Relaxed structures from a DFT study of interstitial H in amorphous Ga-Zn oxide (Ga:Zn = 1:5)

They can include metastable forms and reference structures, such as a clean host or a free molecule. Learned potentials proposed many of the starting structures, and made any amorphous part.

A periodic cell (Ga12HO78Zn60, charge +1), relaxed in r2SCAN:
151
Lattice="12.4148 0 0 0 12.4148 0 0 0 12.4148" pbc="T T T"
Ga 0.402 11.443 0.245
Zn 11.017 8.287 0.261
Zn 9.057 6.028 0.75
Zn 10.674 1.421 0.908
O 1.629 4.776 0.982
O 9.24 7.938 1.034
Zn 5.517 0.274 1.227
O 4.605 5.268 1.231
Zn 7.553 9.455 1.248
O 3.548 0.492 1.282
O 10.917 5.107 1.309
O 0.102 7.889 1.325
O 5.933 8.251 1.395
O 9.743 12.186 1.569
H 3.163 1.298 1.651
Zn 6.773 3.355 1.679
O 7.572 5.179 1.682
Zn 0.435 6.12 1.751
O 6.329 11.054 1.86
O 6.809 1.467 1.983
Zn 6.012 6.413 2.016
O 0.661 11.22 2.093
Ga 3.037 5.044 2.169
Zn 0.424 9.302 2.518
Zn 2.632 11.645 2.595
Zn 7.878 12.135 2.559
O 11.319 2.154 2.65
Ga 11.164 4.022 2.834
Zn 9.376 8.253 2.944
Zn 5.296 9.703 2.85
O 2.412 6.562 2.972
Zn 0.204 0.683 3.09
O 8.522 10.13 3.103
Zn 10.313 11.091 3.218
O 3.507 10.181 3.33
O 2.042 0.931 3.396
O 3.646 3.733 3.357
O 0.201 4.888 3.541
O 10.961 9.265 3.505
Zn 8.243 4.91 3.55
O 6.716 3.677 3.809
O 5.287 6.128 3.913
Zn 6.665 1.708 4.03
O 8.472 6.826 3.955
O 9.801 3.904 4.059
Ga 3.127 2.124 4.231
O 8.334 0.719 4.253
Zn 10.097 1.575 4.251
O 0.972 8.669 4.324
O 11.356 12.286 4.346
Ga 5.117 4.305 4.446
Zn 0.875 6.66 4.361
Zn 3.557 6.846 4.508
O 6.176 9.024 4.514
O 4.812 1.507 4.571
Zn 6.695 7.175 4.815
Zn 2.559 9.638 4.879
Zn 7.885 9.916 4.934
Ga 11.706 8.851 5.137
Zn 0.876 4.164 5.225
O 11.513 7.048 5.431
O 2.15 2.81 5.613
Zn 9.533 6.966 5.581
O 2.141 5.784 5.686
O 3.558 8.227 5.883
Zn 0.046 11.689 5.872
Zn 10.351 3.913 5.986
Zn 5.097 9.352 6.087
O 10.049 2.041 6.231
O 4.759 4.219 6.218
O 8.925 8.693 6.242
Zn 8.436 0.678 6.345
Zn 5.027 1.023 6.42
O 1.712 10.585 6.392
O 7.932 11.129 6.444
O 11.528 10.007 6.547
O 5.028 11.309 6.531
O 6.839 6.55 6.639
O 12.125 4.214 6.757
O 9.676 5.507 6.834
Zn 2.951 4.338 6.933
O 6.803 1.502 6.973
O 0.254 0.67 7.13
Zn 2.528 7.107 7.148
Zn 11.798 6.127 7.173
Zn 1.748 1.81 7.27
Zn 9.685 10.311 7.262
Zn 3.186 11.333 7.309
O 3.401 0.853 7.469
Zn 5.4 5.556 7.496
Ga 11.047 1.281 7.634
Zn 8.07 5.264 7.607
Zn 7.65 8.082 7.608
Ga 6.518 11.12 7.624
Zn 0.706 9.484 7.692
O 6.092 9.24 7.835
O 9.814 12.35 7.794
O 0.778 7.492 7.864
O 3.721 6.051 8.244
O 1.944 3.468 8.389
Zn 6.703 2.626 8.495
O 6.749 4.63 8.737
Zn 0.029 3.934 8.817
O 11.604 5.748 9.145
O 11.404 2.198 9.238
O 3.64 10.901 9.227
Zn 3.998 0.429 9.308
O 8.293 7.29 9.307
O 9.57 9.944 9.261
O 6.928 11.717 9.295
Zn 4.927 9.374 9.397
Zn 8.844 11.874 9.395
O 5.019 2.096 9.484
O 0.638 9.362 9.641
Zn 3.286 2.954 9.679
Ga 0.306 7.272 9.744
Zn 9.964 6.411 9.966
O 7.914 2.251 10.091
Zn 3.544 6.6 10.059
Zn 7.126 5.996 10.2
Zn 11.223 9.732 10.204
Zn 8.205 9.036 10.322
Zn 9.845 1.871 10.373
O 2.417 1.304 10.468
Zn 2.357 9.849 10.483
O 1.643 6.444 10.702
O 3.726 8.446 10.67
Zn 0.542 1.705 10.79
O 11.163 7.77 10.782
O 6.325 9.193 10.772
O 9.817 0.044 10.919
Zn 6.2 1.685 10.982
O 0.336 3.723 11.036
O 3.419 4.318 11.069
O 5.465 6.266 11.097
Zn 6.508 11.086 11.166
O 8.811 5.44 11.275
Zn 8.168 3.632 11.468
Ga 1.714 4.83 11.569
O 5.316 0.089 11.668
Zn 3.199 0.134 11.781
O 2.017 11.029 11.943
Ga 4.981 4.701 11.956
Zn 5.225 8.108 11.987
O 8.25 10.321 12.034
O 6.265 3.385 12.129
Zn 11.251 4.083 12.133
O 9.863 2.776 12.172
O 11.329 10.335 12.175
Ga 9.732 11.345 12.327
O 12.305 0.779 12.379

A periodic cell (Ga12HO78Zn60, charge +1), relaxed in HSE06:
151
Lattice="12.4148 0 0 0 12.4148 0 0 0 12.4148" pbc="T T T"
Ga 0.398 11.437 0.246
Zn 11.03 8.281 0.259
Zn 9.054 6.025 0.741
Zn 10.67 1.417 0.911
O 1.644 4.777 0.978
O 9.255 7.928 1.031
Zn 5.519 0.276 1.237
O 4.609 5.263 1.233
O 3.552 0.486 1.289
O 10.925 5.096 1.306
O 0.113 7.88 1.319
Zn 7.542 9.471 1.252
O 5.93 8.258 1.395
O 9.742 12.18 1.562
H 3.141 1.264 1.682
Zn 6.75 3.366 1.686
O 7.574 5.183 1.684
Zn 0.441 6.11 1.749
O 6.332 11.06 1.878
O 6.806 1.476 1.987
Zn 6.01 6.419 2.014
O 0.664 11.211 2.086
Ga 3.043 5.045 2.168
Zn 0.434 9.287 2.517
O 11.319 2.16 2.648
Zn 2.624 11.639 2.588
Zn 7.883 12.144 2.56
Ga 11.166 4.023 2.832
Zn 9.378 8.254 2.936
Zn 5.29 9.711 2.861
O 2.412 6.554 2.974
Zn 0.212 0.695 3.083
O 8.531 10.128 3.108
Zn 10.325 11.087 3.21
O 3.503 10.189 3.345
O 2.053 0.957 3.357
O 3.654 3.741 3.357
O 0.196 4.894 3.539
Zn 8.249 4.912 3.545
O 10.967 9.262 3.501
O 6.713 3.688 3.808
O 5.289 6.133 3.914
Zn 6.667 1.72 4.026
O 8.475 6.829 3.96
O 9.808 3.912 4.053
Ga 3.134 2.131 4.22
O 8.334 0.722 4.253
Zn 10.103 1.565 4.257
O 0.969 8.665 4.326
O 11.372 12.287 4.334
Ga 5.119 4.315 4.443
Zn 0.875 6.659 4.369
Zn 3.556 6.845 4.507
O 6.177 9.026 4.523
O 4.809 1.506 4.566
Zn 6.7 7.178 4.813
Zn 2.55 9.633 4.888
Zn 7.885 9.914 4.937
Ga 11.705 8.85 5.128
Zn 0.88 4.164 5.22
O 11.511 7.057 5.435
O 2.15 2.806 5.595
Zn 9.534 6.966 5.586
O 2.139 5.782 5.685
O 3.557 8.229 5.882
Zn 0.04 11.69 5.883
Zn 10.352 3.913 5.981
Zn 5.102 9.344 6.096
O 10.052 2.042 6.23
O 4.754 4.226 6.207
O 8.921 8.69 6.246
Zn 8.431 0.678 6.348
Zn 5.028 1.007 6.409
O 1.712 10.586 6.401
O 11.527 10.003 6.535
O 7.934 11.126 6.45
O 5.03 11.301 6.544
O 6.826 6.556 6.64
O 12.126 4.217 6.747
O 9.671 5.501 6.831
Zn 2.949 4.334 6.925
O 6.799 1.505 6.969
O 0.247 0.681 7.126
Zn 2.531 7.1 7.145
Zn 11.799 6.125 7.172
Zn 1.752 1.809 7.255
Zn 9.687 10.306 7.263
Zn 3.187 11.333 7.319
O 3.4 0.85 7.463
Zn 5.396 5.542 7.5
Ga 11.043 1.286 7.633
Zn 8.054 5.272 7.582
Zn 7.643 8.08 7.609
Ga 6.522 11.11 7.625
Zn 0.696 9.478 7.688
O 6.09 9.241 7.844
O 9.817 12.354 7.79
O 0.782 7.49 7.866
O 3.722 6.056 8.245
O 1.947 3.461 8.383
Zn 6.7 2.615 8.502
O 6.753 4.628 8.73
Zn 0.026 3.929 8.808
O 11.604 5.749 9.144
O 11.392 2.205 9.23
O 3.636 10.907 9.235
Zn 3.982 0.441 9.303
O 8.287 7.295 9.312
O 9.571 9.938 9.261
O 6.937 11.707 9.29
Zn 4.924 9.389 9.409
Zn 8.856 11.861 9.389
O 5.013 2.101 9.485
O 0.635 9.356 9.635
Zn 3.28 2.958 9.69
Ga 0.305 7.266 9.739
Zn 9.962 6.42 9.964
O 7.911 2.25 10.096
Zn 3.538 6.598 10.062
Zn 7.128 5.986 10.193
Zn 11.226 9.725 10.209
Zn 8.193 9.04 10.325
Zn 9.842 1.863 10.377
O 2.429 1.303 10.483
Zn 2.351 9.845 10.486
O 1.635 6.438 10.701
O 3.72 8.442 10.667
Zn 0.559 1.708 10.814
O 11.17 7.766 10.778
O 6.316 9.211 10.783
O 9.811 0.039 10.92
Zn 6.184 1.704 10.987
O 0.347 3.719 11.046
O 3.422 4.331 11.07
O 5.473 6.266 11.103
Zn 6.514 11.102 11.161
O 8.814 5.432 11.268
Zn 8.172 3.624 11.47
Ga 1.717 4.831 11.57
O 5.321 0.098 11.679
Zn 3.202 0.127 11.797
O 2.008 11.03 11.941
Ga 4.981 4.709 11.957
Zn 5.22 8.112 11.982
O 8.251 10.323 12.038
O 6.264 3.397 12.132
Zn 11.251 4.074 12.131
O 9.867 2.77 12.17
O 11.327 10.338 12.174
Ga 9.731 11.341 12.323
O 12.302 0.77 12.384

A periodic cell (Ga12HO78Zn60, charge +1), relaxed in r2SCAN:
151
Lattice="12.4148 0 0 0 12.4148 0 0 0 12.4148" pbc="T T T"
O 12.343 0.76 0.126
Zn 11.023 8.273 0.261
Ga 0.424 11.395 0.292
Zn 9.057 6.022 0.746
Zn 10.635 1.422 0.938
O 1.64 4.764 0.981
O 9.244 7.931 1.032
Zn 5.541 0.261 1.248
O 4.604 5.273 1.232
Zn 7.571 9.441 1.242
O 3.575 0.439 1.311
O 10.92 5.107 1.298
O 0.116 7.872 1.312
O 5.942 8.247 1.397
O 9.746 12.168 1.571
H 3.181 1.254 1.651
Zn 6.773 3.354 1.681
O 7.568 5.181 1.678
Zn 0.439 6.105 1.755
O 6.345 11.033 1.863
O 6.827 1.466 1.978
Zn 6.011 6.412 2.023
O 0.692 11.169 2.128
Ga 3.041 5.044 2.175
Zn 0.446 9.256 2.536
Zn 2.645 11.631 2.644
Zn 7.887 12.108 2.567
O 11.303 2.159 2.667
Ga 11.156 4.03 2.834
Zn 9.381 8.235 2.947
Zn 5.307 9.689 2.857
O 2.413 6.561 2.977
Zn 0.201 0.678 3.069
O 8.536 10.112 3.106
Zn 10.329 11.062 3.216
O 2.038 0.937 3.379
O 3.647 3.73 3.361
O 3.526 10.166 3.365
O 0.212 4.882 3.524
Zn 8.226 4.916 3.549
O 10.973 9.236 3.502
O 6.708 3.67 3.805
O 5.285 6.124 3.919
Zn 6.656 1.698 4.019
O 8.463 6.828 3.963
O 9.796 3.948 4.051
O 8.32 0.701 4.24
Zn 10.09 1.55 4.228
Ga 3.127 2.118 4.227
O 11.364 12.27 4.33
Zn 0.877 6.645 4.375
O 0.982 8.654 4.35
Ga 5.115 4.303 4.452
Zn 3.556 6.85 4.514
O 6.177 9.014 4.525
O 4.806 1.483 4.569
Zn 6.689 7.167 4.832
Zn 2.56 9.633 4.908
Zn 7.892 9.895 4.934
Ga 11.706 8.838 5.144
Zn 0.888 4.148 5.205
O 11.514 7.035 5.432
O 2.156 2.795 5.617
Zn 9.534 6.953 5.584
O 2.153 5.771 5.687
O 3.564 8.22 5.902
Zn 0.03 11.695 5.885
Zn 10.348 3.914 5.972
Zn 5.099 9.355 6.095
O 10.003 2.043 6.16
O 4.759 4.199 6.223
O 8.932 8.683 6.248
Zn 8.413 0.664 6.321
Zn 5.007 1.019 6.426
O 1.71 10.595 6.41
O 7.923 11.115 6.434
O 11.527 10.002 6.545
O 5.019 11.307 6.554
O 12.13 4.212 6.721
O 6.841 6.534 6.652
O 9.687 5.505 6.847
Zn 2.946 4.321 6.936
O 6.787 1.471 6.987
O 0.209 0.699 7.122
Zn 11.805 6.109 7.175
Zn 2.534 7.089 7.155
Zn 1.726 1.8 7.276
Zn 9.682 10.314 7.258
Zn 3.183 11.329 7.339
O 3.386 0.853 7.494
Zn 5.407 5.529 7.505
Ga 10.989 1.324 7.585
Zn 8.082 5.25 7.616
Zn 7.652 8.072 7.61
Ga 6.525 11.123 7.63
Zn 0.703 9.474 7.689
O 6.101 9.239 7.841
O 9.798 12.351 7.763
O 0.781 7.484 7.86
O 3.724 6.027 8.249
O 1.937 3.453 8.4
Zn 6.725 2.601 8.506
O 6.762 4.611 8.744
Zn 0.005 3.895 8.799
O 11.185 2.376 9.082
O 11.625 5.734 9.157
Zn 4.028 0.43 9.318
O 8.306 7.279 9.308
O 9.583 9.952 9.26
O 3.656 10.906 9.256
O 6.954 11.709 9.3
Zn 4.944 9.371 9.405
Zn 8.872 11.891 9.394
O 5.033 2.096 9.487
O 0.644 9.35 9.64
Zn 3.309 2.965 9.666
Ga 0.306 7.266 9.741
Zn 9.976 6.394 9.958
O 7.902 2.218 10.115
Zn 3.553 6.587 10.061
Zn 7.141 5.983 10.201
Zn 11.234 9.732 10.206
Zn 8.225 9.028 10.312
Zn 9.861 1.88 10.36
Zn 2.361 9.822 10.48
O 2.527 1.319 10.572
O 1.643 6.45 10.708
O 3.74 8.434 10.667
O 11.161 7.767 10.779
O 6.346 9.179 10.776
O 9.88 0.046 10.91
Zn 6.196 1.678 11
O 0.358 3.679 11.074
O 3.425 4.34 11.055
O 5.484 6.261 11.1
Zn 0.793 1.754 11.177
Zn 6.547 11.072 11.164
O 8.829 5.418 11.274
Zn 8.166 3.615 11.463
Ga 1.719 4.843 11.57
O 5.351 0.061 11.684
Zn 3.294 0.031 11.799
O 2.019 11.011 11.935
Ga 4.985 4.702 11.96
Zn 5.242 8.097 11.987
O 8.275 10.318 12.03
O 6.261 3.381 12.136
Zn 11.233 4.08 12.121
O 9.863 2.76 12.178
O 11.347 10.327 12.184
Ga 9.753 11.347 12.318

A periodic cell (Ga12HO78Zn60, charge +1), relaxed in HSE06:
151
Lattice="12.4148 0 0 0 12.4148 0 0 0 12.4148" pbc="T T T"
O 12.349 0.752 0.139
Zn 11.035 8.268 0.259
Ga 0.423 11.389 0.294
Zn 9.053 6.02 0.738
Zn 10.634 1.419 0.94
O 1.655 4.767 0.978
O 9.257 7.923 1.03
O 4.607 5.268 1.235
Zn 7.562 9.456 1.243
Zn 5.545 0.261 1.256
O 3.582 0.431 1.319
O 10.926 5.097 1.296
O 0.126 7.863 1.308
O 5.939 8.253 1.396
O 9.746 12.164 1.562
H 3.163 1.218 1.685
Zn 6.748 3.364 1.688
O 7.569 5.184 1.68
Zn 0.444 6.095 1.753
O 6.35 11.038 1.88
O 6.822 1.473 1.982
Zn 6.009 6.417 2.02
O 0.698 11.155 2.122
Ga 3.046 5.045 2.175
Zn 0.457 9.24 2.534
Zn 2.638 11.623 2.636
Zn 7.894 12.115 2.567
O 11.3 2.167 2.665
Ga 11.156 4.033 2.833
Zn 9.382 8.237 2.939
Zn 5.303 9.696 2.867
O 2.414 6.553 2.98
Zn 0.211 0.692 3.058
O 8.546 10.112 3.111
Zn 10.343 11.058 3.205
O 2.05 0.961 3.34
O 3.654 3.736 3.36
O 3.523 10.174 3.381
O 0.206 4.888 3.522
Zn 8.232 4.92 3.543
O 10.98 9.233 3.498
O 6.704 3.68 3.804
O 5.287 6.128 3.92
Zn 6.658 1.709 4.014
O 9.802 3.96 4.046
O 8.465 6.832 3.967
O 8.32 0.703 4.24
Zn 10.097 1.537 4.234
Ga 3.134 2.123 4.216
O 11.382 12.271 4.315
Ga 5.115 4.311 4.449
Zn 0.876 6.644 4.383
O 0.979 8.649 4.351
Zn 3.557 6.849 4.514
O 6.179 9.017 4.533
O 4.804 1.485 4.567
Zn 6.694 7.17 4.829
Zn 2.552 9.627 4.917
Zn 7.892 9.894 4.937
Ga 11.706 8.837 5.135
Zn 0.89 4.148 5.201
O 11.511 7.044 5.435
O 2.154 2.789 5.599
Zn 9.535 6.953 5.588
O 2.15 5.768 5.686
O 3.563 8.221 5.901
Zn 0.026 11.697 5.895
Zn 10.347 3.914 5.967
Zn 5.105 9.347 6.103
O 10.008 2.042 6.157
O 4.753 4.206 6.214
Zn 8.409 0.665 6.323
O 8.928 8.68 6.252
Zn 5.01 1.004 6.417
O 1.71 10.595 6.418
O 7.925 11.111 6.439
O 11.528 9.999 6.532
O 5.022 11.299 6.568
O 12.13 4.216 6.711
O 6.829 6.54 6.652
O 9.681 5.499 6.843
Zn 2.943 4.316 6.928
O 6.785 1.476 6.984
O 0.203 0.707 7.121
Zn 11.804 6.109 7.173
Zn 2.536 7.082 7.152
Zn 1.73 1.798 7.261
Zn 9.685 10.308 7.258
Zn 3.184 11.329 7.348
O 3.385 0.849 7.49
Zn 5.402 5.517 7.508
Ga 10.985 1.327 7.583
Zn 8.065 5.258 7.591
Zn 7.646 8.07 7.61
Ga 6.53 11.113 7.631
Zn 0.694 9.469 7.685
O 9.801 12.354 7.758
O 0.785 7.483 7.862
O 6.099 9.239 7.85
O 3.724 6.031 8.25
O 1.938 3.446 8.394
Zn 6.72 2.592 8.514
O 6.766 4.609 8.737
Zn 12.412 3.892 8.784
O 11.165 2.385 9.07
O 11.624 5.737 9.155
Zn 4.009 0.442 9.314
O 8.299 7.283 9.312
O 9.586 9.944 9.26
O 3.652 10.912 9.264
O 6.965 11.698 9.294
Zn 4.941 9.385 9.417
Zn 8.886 11.876 9.387
O 5.025 2.102 9.489
O 0.642 9.345 9.633
Zn 3.299 2.968 9.679
Ga 0.305 7.261 9.735
Zn 9.973 6.404 9.957
O 7.896 2.217 10.123
Zn 3.547 6.584 10.063
Zn 7.142 5.973 10.194
Zn 11.238 9.725 10.21
Zn 8.214 9.033 10.314
Zn 9.854 1.874 10.359
Zn 2.355 9.821 10.484
O 2.536 1.317 10.589
O 1.635 6.444 10.706
O 3.734 8.43 10.664
O 11.168 7.764 10.775
O 6.337 9.197 10.787
O 9.883 0.042 10.908
Zn 6.178 1.697 11.005
O 0.368 3.673 11.09
O 3.426 4.351 11.058
O 5.49 6.261 11.106
Zn 0.81 1.755 11.206
Zn 6.554 11.089 11.159
O 8.83 5.41 11.268
Zn 8.169 3.607 11.469
Ga 1.721 4.844 11.572
O 5.356 0.07 11.694
Zn 3.297 0.027 11.817
O 2.013 11.012 11.935
Ga 4.984 4.71 11.961
Zn 5.237 8.101 11.982
O 8.277 10.324 12.032
O 6.258 3.394 12.14
Zn 11.232 4.072 12.121
O 9.868 2.753 12.175
O 11.346 10.33 12.183
Ga 9.755 11.345 12.312

A periodic cell (Ga12HO78Zn60, charge +1), relaxed in r2SCAN:
151
Lattice="12.4148 0 0 0 12.4148 0 0 0 12.4148" pbc="T T T"
Zn 11.003 8.279 0.241
Ga 0.329 11.424 0.219
Zn 9.07 6.018 0.763
Zn 10.676 1.427 0.911
O 1.638 4.791 0.983
O 9.246 7.93 1.044
O 4.609 5.303 1.219
Zn 5.379 0.254 1.34
O 10.932 5.099 1.315
O 0.082 7.889 1.317
Zn 7.56 9.461 1.254
O 3.465 0.284 1.393
O 5.972 8.23 1.393
O 9.74 12.19 1.567
Zn 6.769 3.336 1.698
O 7.591 5.156 1.695
Zn 0.441 6.124 1.757
Zn 2.675 10.973 1.801
O 6.328 11.038 1.868
O 6.752 1.45 2.007
Zn 6.042 6.399 2.02
O 0.619 11.179 2.068
Ga 3.049 5.066 2.164
H 2.629 0.928 2.312
Zn 7.852 12.153 2.544
O 11.338 2.132 2.644
Zn 0.343 9.266 2.56
Ga 11.193 3.998 2.83
Zn 5.324 9.664 2.854
Zn 0.271 0.597 3.025
O 2.395 6.575 2.966
Zn 9.369 8.255 2.955
O 2.03 1.303 3.088
O 8.527 10.139 3.112
O 3.455 9.948 3.155
Zn 10.3 11.105 3.232
O 3.7 3.829 3.399
O 0.211 4.887 3.552
Zn 8.27 4.902 3.561
O 10.937 9.269 3.557
O 6.734 3.689 3.846
O 5.308 6.178 3.921
O 8.482 6.823 3.968
Zn 6.662 1.714 4.053
O 9.828 3.895 4.057
O 8.351 0.724 4.248
Zn 10.128 1.567 4.236
Ga 3.177 2.21 4.19
O 11.421 12.282 4.32
Zn 0.873 6.654 4.378
O 0.949 8.664 4.35
Ga 5.16 4.375 4.484
Zn 3.557 6.901 4.467
O 6.184 9.046 4.539
O 4.801 1.488 4.581
Zn 6.718 7.202 4.834
Zn 2.552 9.672 4.805
Zn 7.893 9.937 4.944
Zn 0.894 4.149 5.226
Ga 11.696 8.85 5.185
O 11.51 7.045 5.46
O 2.15 2.767 5.592
Zn 9.529 6.961 5.604
O 2.149 5.784 5.691
O 3.539 8.261 5.855
Zn 0.062 11.688 5.872
Zn 10.37 3.905 5.982
Zn 5.088 9.351 6.107
O 10.078 2.028 6.221
O 4.767 4.233 6.245
Zn 8.437 0.694 6.343
O 8.932 8.7 6.253
Zn 5.012 1.032 6.439
O 1.74 10.6 6.358
O 7.931 11.141 6.457
O 5.018 11.309 6.543
O 11.541 10.024 6.582
O 6.845 6.554 6.654
O 12.142 4.214 6.76
O 9.672 5.486 6.838
Zn 2.953 4.353 6.939
O 6.799 1.514 6.972
O 0.271 0.658 7.146
Zn 2.533 7.131 7.129
Zn 11.81 6.126 7.183
Zn 1.775 1.796 7.271
Zn 9.684 10.325 7.275
Zn 3.183 11.344 7.338
O 3.423 0.854 7.539
Zn 5.4 5.573 7.526
Ga 11.06 1.274 7.636
Zn 8.063 5.241 7.601
Zn 7.655 8.087 7.622
Ga 6.511 11.122 7.632
Zn 0.745 9.517 7.707
O 6.087 9.239 7.849
O 9.807 12.364 7.808
O 0.791 7.523 7.88
O 3.718 6.09 8.247
O 1.961 3.46 8.387
Zn 6.692 2.615 8.515
O 6.747 4.63 8.748
Zn 0.046 3.937 8.814
O 11.618 5.751 9.144
O 11.417 2.195 9.242
O 8.297 7.305 9.325
O 9.553 9.956 9.263
O 3.62 10.888 9.254
O 6.903 11.716 9.309
Zn 4.033 0.396 9.394
Zn 4.921 9.377 9.415
Zn 8.815 11.888 9.399
O 5.029 2.088 9.523
Zn 3.294 2.93 9.679
Ga 0.323 7.274 9.747
O 0.663 9.42 9.661
Zn 9.971 6.42 9.959
O 7.917 2.262 10.1
Zn 3.548 6.624 10.066
Zn 7.138 5.996 10.204
Zn 11.22 9.734 10.167
Zn 8.185 9.056 10.329
Zn 9.842 1.877 10.368
O 2.398 1.273 10.491
Zn 2.374 9.881 10.545
O 1.654 6.442 10.706
O 3.724 8.457 10.714
Zn 0.513 1.71 10.756
O 11.18 7.779 10.762
O 6.311 9.214 10.789
O 9.806 0.052 10.914
Zn 6.215 1.693 11.032
O 0.345 3.726 11.032
O 3.425 4.294 11.074
O 5.466 6.267 11.083
Zn 6.47 11.108 11.212
O 8.829 5.449 11.28
Zn 8.179 3.643 11.477
Ga 1.728 4.824 11.572
O 5.316 0.128 11.711
Zn 3.132 0.32 11.945
Ga 4.984 4.704 11.954
Zn 5.24 8.097 11.999
O 8.238 10.323 12.037
O 6.284 3.406 12.145
Zn 11.263 4.089 12.132
O 11.29 10.324 12.146
O 2.05 10.958 12.136
O 9.877 2.779 12.168
O 12.294 0.76 12.345
Ga 9.705 11.357 12.321

A periodic cell (Ga12HO78Zn60, charge +1), relaxed in HSE06:
151
Lattice="12.4148 0 0 0 12.4148 0 0 0 12.4148" pbc="T T T"
Zn 11.019 8.273 0.24
Ga 0.332 11.418 0.22
Zn 9.067 6.015 0.755
Zn 10.673 1.419 0.912
O 1.653 4.79 0.979
O 9.264 7.92 1.042
O 4.612 5.297 1.221
Zn 5.382 0.255 1.348
O 10.939 5.087 1.312
O 0.093 7.879 1.316
Zn 7.549 9.478 1.26
O 3.466 0.295 1.402
O 5.969 8.236 1.392
O 9.739 12.182 1.56
Zn 6.745 3.347 1.704
O 7.593 5.16 1.698
Zn 0.445 6.112 1.756
Zn 2.673 10.993 1.815
O 6.331 11.046 1.887
O 6.747 1.46 2.016
Zn 6.041 6.404 2.018
O 0.621 11.172 2.062
Ga 3.054 5.066 2.163
H 2.636 0.935 2.321
Zn 7.856 12.165 2.543
O 11.341 2.135 2.64
Zn 0.345 9.253 2.56
Ga 11.194 3.997 2.828
Zn 9.371 8.253 2.946
Zn 5.319 9.669 2.862
Zn 0.275 0.604 3.016
O 2.396 6.565 2.969
O 2.04 1.299 3.096
O 8.533 10.132 3.114
O 3.45 9.955 3.159
Zn 10.306 11.099 3.226
O 3.705 3.83 3.395
O 0.202 4.893 3.55
Zn 8.277 4.902 3.555
O 10.942 9.265 3.554
O 6.73 3.699 3.845
O 5.308 6.18 3.921
O 8.484 6.823 3.972
Zn 6.664 1.726 4.052
O 9.835 3.896 4.051
O 8.354 0.725 4.249
Zn 10.136 1.557 4.242
Ga 3.182 2.216 4.189
O 11.433 12.28 4.31
Zn 0.872 6.655 4.384
O 0.945 8.661 4.352
Ga 5.159 4.38 4.479
Zn 3.557 6.898 4.469
O 6.185 9.046 4.546
O 4.799 1.495 4.582
Zn 6.722 7.202 4.83
Zn 2.545 9.667 4.809
Zn 7.892 9.934 4.946
Zn 0.894 4.152 5.222
Ga 11.695 8.849 5.178
O 11.507 7.053 5.465
O 2.152 2.774 5.582
Zn 9.531 6.959 5.607
O 2.144 5.785 5.691
O 3.538 8.263 5.853
Zn 0.059 11.69 5.881
Zn 10.371 3.904 5.978
Zn 5.095 9.342 6.115
O 10.083 2.028 6.221
O 4.761 4.242 6.234
Zn 8.434 0.693 6.347
O 8.929 8.696 6.255
Zn 5.016 1.018 6.431
O 1.74 10.601 6.363
O 7.934 11.137 6.463
O 11.54 10.019 6.571
O 5.024 11.302 6.553
O 6.833 6.56 6.653
O 12.141 4.216 6.754
O 9.665 5.478 6.833
Zn 2.95 4.352 6.932
O 6.799 1.52 6.967
O 0.265 0.669 7.142
Zn 2.535 7.127 7.126
Zn 11.813 6.124 7.181
Zn 1.776 1.799 7.258
Zn 9.686 10.319 7.275
Zn 3.187 11.343 7.339
O 3.419 0.85 7.528
Zn 5.395 5.561 7.529
Ga 11.057 1.276 7.637
Zn 8.044 5.245 7.572
Zn 7.65 8.084 7.622
Ga 6.517 11.111 7.634
Zn 0.736 9.514 7.704
O 9.81 12.367 7.805
O 0.795 7.523 7.883
O 6.086 9.24 7.857
O 3.719 6.095 8.248
O 1.961 3.457 8.383
Zn 6.69 2.604 8.523
O 6.75 4.628 8.74
Zn 0.04 3.932 8.808
O 11.616 5.753 9.141
O 11.41 2.196 9.239
O 8.291 7.31 9.328
O 9.554 9.949 9.262
O 3.614 10.892 9.256
O 6.911 11.708 9.303
Zn 4.007 0.409 9.383
Zn 4.918 9.392 9.427
Zn 8.827 11.873 9.394
O 5.019 2.091 9.521
Zn 3.285 2.937 9.692
Ga 0.321 7.268 9.74
O 0.66 9.419 9.655
Zn 9.969 6.428 9.957
O 7.913 2.26 10.106
Zn 3.541 6.62 10.069
Zn 7.141 5.986 10.196
Zn 11.222 9.728 10.174
Zn 8.176 9.059 10.333
Zn 9.838 1.867 10.373
O 2.405 1.276 10.505
Zn 2.369 9.878 10.546
O 1.644 6.438 10.705
O 3.719 8.453 10.71
Zn 0.521 1.712 10.772
O 11.187 7.777 10.757
O 6.304 9.233 10.798
O 9.799 0.045 10.917
Zn 6.197 1.71 11.034
O 0.352 3.725 11.04
O 3.428 4.312 11.073
O 5.475 6.267 11.089
Zn 6.478 11.125 11.206
O 8.832 5.439 11.273
Zn 8.181 3.634 11.48
Ga 1.729 4.827 11.573
O 5.319 0.136 11.722
Zn 3.145 0.308 11.953
Ga 4.986 4.713 11.955
Zn 5.239 8.101 11.993
O 8.239 10.325 12.041
O 6.281 3.417 12.148
Zn 11.26 4.079 12.131
O 11.292 10.326 12.147
O 2.048 10.963 12.134
O 9.879 2.772 12.167
O 12.292 0.749 12.348
Ga 9.707 11.35 12.318
